Crystal record: Be3La2P4 (P-6m2)

The formula and the starting structure were drawn at random, so another structure may well be more stable.

PBE: plane-wave DFT (GPAW), gave the structure
PET-OMAD-S: machine-learned potential, relaxed for itself
r2SCAN+D3(BJ): meta-GGA DFT (VASP), relaxed for itself
AM05: plane-wave DFT (VASP), relaxed for itself

Computing times, on virtual CPUs of a shared server
Method | k-points | One run
PBE (GPAW) | 4×4×6 | 6.8 min on 2 CPUs
AM05 (VASP) | 4×4×6 | not given
r2SCAN+D3(BJ) (VASP) | 4×4×6 | not given
PET-OMAD-S | n/a | under 1 s on 1 CPU
One run is the wall time to compute the 9-atom cell from scratch, at fixed geometry with those k-points, plus any analysis of its bands, orbitals and charges, which differs between methods.

The formation energy's elemental references include orthorhombic P.

The crystal is hexagonal (P-6m2). Its primitive cell in POSCAR format:
Be3La2P4
1.0
-7.4261 0 0
3.713 -6.4312 0
0 0 4.2192
Be P La
3 4 2
Direct
0.159 0.3181 0
0.6819 0.841 0
0.159 0.841 0
0 0 0
0.0027 0.5013 0
0.4987 0.5013 0
0.4987 0.9973 0
0.6667 0.3333 0.5
0.3333 0.6667 0.5

Property | PBE | PET-OMAD-S | r2SCAN+D3(BJ) | AM05
Formation energy (eV/atom) | −0.692 | −0.627 | −0.784 | −0.613
Volume per atom (Å³) | 22.39 | 21.73 | 22.02 | 21.74
Bulk modulus (GPa) | 67 | 59 | n/a | 68
Highest TO phonon at Γ (cm⁻¹) | 699 | 703 | n/a | 717

It has no band gap in PBE.

At 0 K, PBE finds no imaginary vibration at the zone centre, though AM05 finds a vibration that is very soft or unstable.